Relaxed structures: P4/mmm BaNb7O9(001) on I41/amd Mo2N(001)

5 cells of BaNb7O9(001) on 5 of Mo2N(001), with [1-20] along [120]; the film is strained by +1.5% and +1.5% in the plane and −0.8% along its normal. The learned potential PET-MAD placed the film on the substrate, for up to three pairs of terminations. DFT then relaxed up to 6 Å on each side of the interface, with the rest of the substrate held and the rest of the film rigid, and the same atoms of each slab alone.

The interface (5 Ba, 60 Mo, 30 N, 35 Nb and 45 O atoms), relaxed in r2SCAN+rVV10:
175
Lattice="4.2552 8.5105 0 -8.5105 4.2552 0 0 0 35.84" pbc="T T F"
N -0.026 2.052 6.57
N -4.282 6.308 6.57
N -0.026 6.307 6.57
N -4.282 10.563 6.57
N -0.026 10.563 6.57
Mo -2.152 2.256 6.865
Mo -4.269 4.224 6.913
Mo -0.014 4.224 6.913
Mo -6.408 6.511 6.865
Mo -2.152 6.511 6.865
Mo 2.103 6.511 6.865
Mo -4.269 8.479 6.913
Mo -0.014 8.479 6.913
Mo -2.152 10.767 6.865
Mo -4.269 12.735 6.913
Mo -6.407 4.263 8.622
Mo -2.151 4.263 8.622
Mo 2.104 4.263 8.622
Mo -2.151 8.518 8.622
Mo 2.104 8.518 8.622
Mo -0.029 2.08 8.74
Mo -4.285 6.335 8.74
Mo -0.03 6.335 8.74
Mo -4.285 10.59 8.74
Mo -0.029 10.59 8.74
N -2.166 2.107 8.862
N -6.421 6.362 8.862
N -2.166 6.362 8.862
N 2.089 6.362 8.862
N -2.166 10.617 8.862
Mo -0.034 0.022 10.667
N -6.433 4.256 10.748
Mo -4.289 4.277 10.667
N -2.178 4.256 10.748
Mo -0.034 4.277 10.667
N 2.077 4.256 10.748
Mo -4.289 8.533 10.667
N -2.178 8.511 10.748
Mo -0.034 8.533 10.667
N 2.077 8.511 10.748
Mo -2.111 2.131 10.932
Mo -6.366 6.386 10.932
Mo -2.111 6.386 10.932
Mo 2.145 6.386 10.932
Mo -2.11 10.641 10.932
Mo -0.029 2.134 12.572
Mo -4.264 6.386 12.557
Mo 0.019 6.38 12.574
Mo -4.247 10.636 12.571
Mo -0.026 10.643 12.569
Mo -6.35 4.249 12.816
N -8.482 4.261 12.764
N -4.236 4.267 12.786
Mo -2.094 4.263 12.832
N 0.02 4.255 12.82
Mo -6.377 8.503 12.833
N -4.231 8.501 12.782
Mo -2.115 8.51 12.828
N 0.019 8.51 12.756
Mo 2.154 8.503 12.848
N -4.258 2.147 14.635
Mo -2.142 2.207 14.62
Mo 2.16 6.308 14.6
N -4.249 6.384 14.613
N -4.224 10.629 14.64
N 0.024 2.162 14.651
N 0.005 6.348 14.653
Mo -2.117 10.635 14.735
Mo -6.389 6.414 14.798
Mo -2.098 6.37 14.791
Mo -8.354 4.283 14.88
Mo -4.198 4.265 14.933
Mo -4.212 8.508 14.928
Mo -0.073 8.489 14.868
Mo 0.046 4.252 14.996
Mo 2.166 8.514 16.318
Mo -2.191 4.235 16.636
Mo -4.197 6.394 16.619
Mo -6.257 8.534 16.628
Mo -0.045 1.93 16.732
N -2.074 2.124 16.7
Mo -6.263 4.265 16.695
N 2.181 6.393 16.676
Mo 0.148 6.588 16.727
Mo -2.156 8.51 16.682
Mo 0.129 10.501 16.706
Mo -4.274 10.776 16.715
N -2.071 10.642 16.752
N -2.092 6.345 16.89
N -6.307 6.425 16.888
O -0.382 1.362 18.911
O -2.88 4.565 18.924
O 0.503 7.135 18.91
O -5.502 8.177 18.927
O 0.769 10.124 18.942
O -4.897 11.13 18.933
O -5.982 4.967 18.998
Nb -1.268 5.932 18.981
Nb -7.119 6.819 18.98
O -2.411 7.77 19.009
Nb 2.194 8.503 18.991
Nb -4.656 3.368 19.078
O 0.064 4.247 19.072
Nb -3.73 9.376 19.076
O -2.061 10.623 19.185
Nb -0.362 1.29 20.984
Nb -3.355 1.68 21.008
Nb 0.064 4.242 21.048
Nb -2.915 4.656 21.005
Nb -5.899 5.099 21.043
O -4.193 6.373 21.045
Nb 0.488 7.204 20.983
Nb -2.483 7.643 21.048
Nb -5.469 8.092 21.007
Nb -5.028 11.062 21.006
O -1.651 2.961 21.09
O -7.602 3.838 21.137
O 1.777 5.529 21.087
O -0.783 8.907 21.141
Nb -2.064 10.63 21.134
O -0.367 1.27 23.133
O -3.34 1.686 23.141
Nb -4.597 3.39 23.139
O -2.906 4.67 23.137
Nb -1.205 5.954 23.13
Nb -7.181 6.791 23.129
O 0.495 7.217 23.132
O -5.478 8.071 23.137
Nb 2.19 8.5 23.136
Nb -3.791 9.356 23.137
O -5.044 11.062 23.138
O 0.065 4.247 23.173
O -5.89 5.097 23.155
O -2.494 7.651 23.158
O -2.064 10.624 23.21
O -1.648 2.967 25.193
O -7.605 3.818 25.193
O 1.757 5.52 25.193
O -4.201 6.371 25.193
O -0.796 8.924 25.193
Nb -0.359 1.275 25.262
Nb -3.342 1.683 25.262
Nb 0.063 4.236 25.262
Nb -2.913 4.68 25.262
Nb -5.895 5.087 25.262
Nb 0.492 7.233 25.262
Nb -2.491 7.64 25.262
Nb -5.466 8.084 25.262
Nb -2.062 10.637 25.262
Nb -5.044 11.044 25.262
Nb -4.623 3.397 27.241
Nb -1.219 5.95 27.241
Nb -7.176 6.801 27.241
Nb 2.185 8.503 27.241
Nb -3.772 9.354 27.241
O -0.37 1.267 27.358
O -3.341 1.697 27.359
O 0.063 4.25 27.359
O -2.923 4.671 27.358
O -5.895 5.101 27.359
O 0.481 7.225 27.358
O -2.49 7.655 27.359
O -5.477 8.076 27.358
O -2.072 10.629 27.358
O -5.043 11.059 27.359
Ba -1.639 2.974 29.134
Ba -7.596 3.825 29.134
Ba 1.766 5.527 29.134
Ba -4.192 6.378 29.134
Ba -0.787 8.931 29.134
O -4.642 3.388 29.266
O -1.238 5.942 29.266
O -7.195 6.793 29.266
O 2.166 8.495 29.266
O -3.791 9.346 29.266

The strained slab of P4/mmm BaNb7O9(001) alone (5 Ba, 35 Nb and 45 O atoms), relaxed in r2SCAN+rVV10:
85
Lattice="4.2552 8.5105 0 -8.5105 4.2552 0 0 0 24" pbc="T T F"
O -0.345 1.241 6.887
O -3.324 1.667 6.887
O 0.08 4.22 6.887
O -2.898 4.645 6.887
O -5.877 5.071 6.887
O 0.506 7.198 6.887
O -2.473 7.624 6.887
O -5.452 8.049 6.887
O -2.047 10.602 6.887
O -5.026 11.028 6.887
Nb -4.601 3.37 6.994
Nb -1.197 5.923 6.994
Nb -7.154 6.774 6.994
Nb 2.208 8.476 6.994
Nb -3.75 9.327 6.994
Nb -0.345 1.242 8.898
Nb -3.324 1.667 8.898
Nb 0.08 4.22 8.898
Nb -2.898 4.646 8.898
Nb -5.877 5.071 8.898
Nb 0.506 7.199 8.898
Nb -2.473 7.624 8.898
Nb -5.451 8.05 8.898
Nb -2.047 10.604 8.898
Nb -5.026 11.028 8.898
O -1.622 2.944 9.02
O -7.579 3.795 9.02
O 1.782 5.497 9.02
O -4.175 6.348 9.02
O -0.771 8.901 9.02
O -0.346 1.24 11.048
O -3.324 1.669 11.049
O 0.08 4.222 11.049
O -2.9 4.645 11.048
O -5.877 5.073 11.049
O 0.505 7.198 11.048
O -2.473 7.626 11.049
O -5.453 8.049 11.048
O -2.049 10.602 11.048
O -5.026 11.03 11.049
Nb -4.603 3.369 11.062
Nb -1.198 5.922 11.062
Nb -7.156 6.774 11.062
Nb 2.206 8.476 11.062
Nb -3.751 9.327 11.062
O -1.631 2.943 13.085
O -7.589 3.794 13.085
O 1.773 5.496 13.085
O -4.184 6.347 13.085
O -0.78 8.9 13.085
Nb -0.343 1.251 13.154
Nb 0.079 4.212 13.154
Nb -2.896 4.655 13.154
Nb -5.878 5.063 13.154
Nb 0.508 7.209 13.154
Nb -2.474 7.616 13.154
Nb -5.449 8.06 13.154
Nb 0.93 10.169 13.154
Nb -2.045 10.613 13.154
Nb -5.027 11.02 13.154
Nb -4.607 3.373 15.133
Nb -1.203 5.926 15.133
Nb -7.16 6.777 15.133
Nb 2.202 8.479 15.133
Nb -3.756 9.33 15.133
O -0.354 1.243 15.25
O -3.325 1.673 15.251
O 0.079 4.226 15.251
O -2.907 4.647 15.25
O -5.878 5.077 15.251
O 0.497 7.2 15.25
O -2.474 7.63 15.251
O -5.46 8.052 15.25
O -2.056 10.605 15.25
O -5.027 11.035 15.251
Ba -1.622 2.95 17.026
Ba -7.579 3.801 17.026
Ba 1.782 5.503 17.026
Ba -4.175 6.354 17.026
Ba -0.771 8.907 17.026
O -4.626 3.364 17.158
O -1.222 5.917 17.158
O -7.179 6.769 17.158
O 2.183 8.471 17.158
O -3.775 9.322 17.158

The interface (5 Ba, 60 Mo, 30 N, 35 Nb and 45 O atoms), relaxed in r2SCAN+rVV10:
175
Lattice="4.2552 8.5105 0 -8.5105 4.2552 0 0 0 36" pbc="T T F"
N -0.026 2.052 6.528
N -4.282 6.308 6.528
N -0.026 6.307 6.528
N -4.282 10.563 6.528
N -0.026 10.563 6.528
Mo -2.152 2.256 6.823
Mo -6.408 6.511 6.823
Mo -2.152 6.511 6.823
Mo 2.103 6.511 6.823
Mo -2.152 10.767 6.823
Mo -4.269 4.224 6.87
Mo -0.014 4.224 6.87
Mo -4.269 8.479 6.87
Mo -0.014 8.479 6.87
Mo -4.269 12.735 6.87
Mo -6.407 4.263 8.58
Mo -2.151 4.263 8.58
Mo 2.104 4.263 8.58
Mo -2.151 8.518 8.58
Mo 2.104 8.518 8.58
Mo -0.029 2.08 8.697
Mo -4.285 6.335 8.697
Mo -0.03 6.335 8.697
Mo -4.285 10.59 8.697
Mo -0.029 10.59 8.697
N -2.166 2.107 8.82
N -6.421 6.362 8.82
N -2.166 6.362 8.82
N 2.089 6.362 8.82
N -2.166 10.617 8.82
Mo -0.034 0.022 10.624
Mo -4.289 4.277 10.624
Mo -0.034 4.277 10.624
Mo -4.289 8.533 10.624
Mo -0.034 8.533 10.624
N -6.433 4.256 10.706
N -2.178 4.256 10.706
N 2.077 4.256 10.706
N -2.178 8.511 10.706
N 2.077 8.511 10.706
Mo -2.111 2.131 10.89
Mo -6.366 6.386 10.89
Mo -2.111 6.386 10.89
Mo 2.145 6.386 10.89
Mo -2.11 10.641 10.89
Mo -0.014 2.133 12.511
Mo -0.033 6.38 12.467
Mo -4.24 10.651 12.472
Mo -4.267 2.133 12.571
Mo -4.259 6.384 12.562
N -8.47 4.256 12.705
N -0.02 4.255 12.7
N -4.243 8.496 12.725
N 0.008 8.532 12.718
Mo -6.295 4.252 12.781
Mo -2.198 4.254 12.792
Mo -6.37 8.487 12.797
Mo -2.121 8.511 12.792
Mo 2.138 8.53 12.797
N -4.246 4.259 12.864
N -0.026 6.374 14.507
N -4.222 10.639 14.516
N 0.017 2.121 14.566
Mo 2.133 6.367 14.552
N -4.252 2.198 14.702
N -4.243 6.325 14.689
Mo -2.175 2.209 14.776
Mo -0.082 4.249 14.805
Mo -8.382 4.272 14.81
Mo -6.315 6.315 14.778
Mo -2.153 6.34 14.765
Mo -0.037 8.553 14.839
Mo -2.099 10.678 14.762
Mo -4.195 8.485 14.852
Mo -4.236 4.261 15.184
Mo 2.107 4.314 16.381
Mo 2.172 8.475 16.352
Mo 0.019 2.164 16.538
Mo 0.112 6.433 16.477
Mo -2.102 8.516 16.524
Mo -4.342 10.635 16.493
N 2.139 6.398 16.693
Mo -1.893 4.224 16.799
Mo -6.585 4.287 16.823
N -2.081 2.052 16.893
N -2.029 6.408 16.865
N -6.385 6.468 16.883
Mo -4.204 6.643 16.871
Mo 0.015 10.367 16.88
N -2.18 10.62 16.862
O -4.021 7.006 18.945
O -0.153 9.987 18.945
O -1.45 4.059 18.981
O -6.94 4.414 18.964
O 2.232 6.346 19.311
Ba -4.189 4.232 19.372
Ba -0.779 6.726 19.42
Ba -6.688 7.665 19.382
Ba 2.589 9.278 19.372
Ba -3.32 10.222 19.413
O 0.067 2.097 21.05
O -2.893 2.522 21.117
O -5.875 2.941 21.129
O 0.489 5.072 21.122
O -2.497 5.516 21.129
O -5.477 5.926 21.124
O 0.918 8.06 21.121
O -2.056 8.478 21.064
O -5.027 8.9 21.13
O -4.597 11.887 21.126
Nb -1.229 3.82 21.154
Nb -7.146 4.633 21.163
Nb 2.205 6.35 21.227
Nb -3.79 7.188 21.178
Nb -0.326 9.776 21.173
O -1.627 0.825 23.216
Nb 0.071 2.096 23.165
Nb -2.912 2.522 23.186
Nb -5.883 2.949 23.189
O -4.184 4.225 23.222
Nb 0.465 5.057 23.201
Nb -2.482 5.496 23.189
Nb -5.458 5.928 23.188
O -0.783 6.782 23.213
O -6.742 7.625 23.216
Nb 0.906 8.082 23.201
Nb -2.055 8.48 23.169
Nb -5.016 8.876 23.205
O -3.327 10.179 23.216
Nb -4.579 11.902 23.202
O 0.069 2.099 25.288
O -2.905 2.522 25.288
O -5.889 2.95 25.288
Nb -1.204 3.801 25.254
Nb -7.161 4.652 25.254
O 0.499 5.076 25.288
O -2.485 5.503 25.288
O -5.458 5.927 25.288
Nb 2.2 6.354 25.254
Nb -3.757 7.205 25.254
O 0.92 8.056 25.288
O -2.054 8.48 25.288
O -5.038 8.907 25.288
Nb -0.353 9.758 25.254
O -4.607 11.884 25.288
O -1.631 0.82 27.314
O -4.184 4.224 27.314
O -0.779 6.777 27.314
O -6.737 7.628 27.314
O -3.333 10.181 27.314
Nb 0.083 2.087 27.467
Nb -2.912 2.522 27.468
Nb -5.874 2.938 27.467
Nb 0.492 5.075 27.468
Nb -2.47 5.491 27.467
Nb -5.465 5.926 27.468
Nb 0.934 8.044 27.467
Nb -2.061 8.479 27.468
Nb -5.023 8.895 27.467
Nb -4.614 11.883 27.468
Nb -1.2 3.808 29.361
Nb -7.157 4.659 29.361
Nb 2.204 6.361 29.361
Nb -3.753 7.212 29.361
Nb -0.349 9.765 29.361
O 0.077 2.099 29.485
O -2.911 2.525 29.486
O -5.88 2.95 29.485
O 0.494 5.078 29.486
O -2.476 5.503 29.485
O -5.464 5.929 29.486
O 0.928 8.056 29.485
O -2.06 8.482 29.486
O -5.029 8.907 29.485
O -4.613 11.886 29.486

The strained slab of P4/mmm BaNb7O9(001) alone (5 Ba, 35 Nb and 45 O atoms), relaxed in r2SCAN+rVV10:
85
Lattice="4.2552 8.5105 0 -8.5105 4.2552 0 0 0 24" pbc="T T F"
O -1.119 3.751 6.822
O -7.077 4.601 6.822
O 2.285 6.303 6.822
O -3.673 7.155 6.822
O -0.268 9.706 6.822
Ba -1.539 0.773 6.992
Ba -4.093 4.178 6.993
Ba -0.688 6.731 6.992
Ba -6.645 7.583 6.992
Ba -3.242 10.134 6.992
O 0.161 2.049 8.767
O -2.818 2.474 8.767
O -5.797 2.9 8.767
Nb -1.116 3.751 8.843
Nb -7.074 4.602 8.843
O 0.586 5.027 8.767
O -2.393 5.454 8.767
O -5.372 5.878 8.767
Nb 2.288 6.304 8.844
Nb -3.67 7.155 8.844
O 1.012 8.007 8.768
O -1.968 8.431 8.767
O -4.946 8.858 8.768
Nb -0.265 9.708 8.843
O -4.52 11.836 8.767
O -1.541 0.773 10.893
Nb 0.161 2.048 10.866
Nb -2.818 2.474 10.865
Nb -5.796 2.899 10.865
O -4.095 4.177 10.893
Nb 0.586 5.027 10.865
Nb -2.392 5.453 10.866
Nb -5.371 5.878 10.865
O -0.69 6.73 10.893
O -6.648 7.581 10.893
Nb 1.012 8.006 10.866
Nb -1.967 8.432 10.865
Nb -4.945 8.857 10.866
O -3.243 10.134 10.893
Nb -4.521 11.836 10.865
Nb -1.115 3.753 12.928
Nb -7.072 4.604 12.928
Nb 2.289 6.306 12.928
Nb -3.668 7.157 12.928
Nb -0.264 9.71 12.928
O 0.157 2.051 12.963
O -2.817 2.475 12.962
O -5.8 2.902 12.963
O 0.588 5.028 12.962
O -2.396 5.455 12.963
O -5.37 5.879 12.962
O 1.008 8.008 12.963
O -1.965 8.432 12.962
O -4.949 8.859 12.963
O -4.519 11.836 12.962
O -1.542 0.772 14.988
O -4.095 4.176 14.988
O -0.691 6.729 14.988
O -6.648 7.58 14.988
O -3.244 10.133 14.988
Nb 0.172 2.039 15.141
Nb -2.824 2.474 15.142
Nb 0.581 5.027 15.142
Nb -2.382 5.443 15.141
Nb -5.377 5.878 15.142
Nb 1.023 7.996 15.141
Nb -1.973 8.431 15.142
Nb -4.935 8.847 15.141
Nb -1.53 11.4 15.141
Nb -4.526 11.835 15.142
Nb -1.111 3.76 17.035
Nb -7.069 4.611 17.035
Nb 2.293 6.313 17.035
Nb -3.664 7.164 17.035
Nb -0.26 9.717 17.035
O 0.166 2.051 17.159
O -2.822 2.477 17.16
O -5.792 2.902 17.159
O 0.582 5.03 17.16
O -2.387 5.455 17.159
O -5.375 5.881 17.16
O 1.017 8.008 17.159
O -1.971 8.434 17.16
O -4.94 8.86 17.159
O -4.524 11.838 17.16
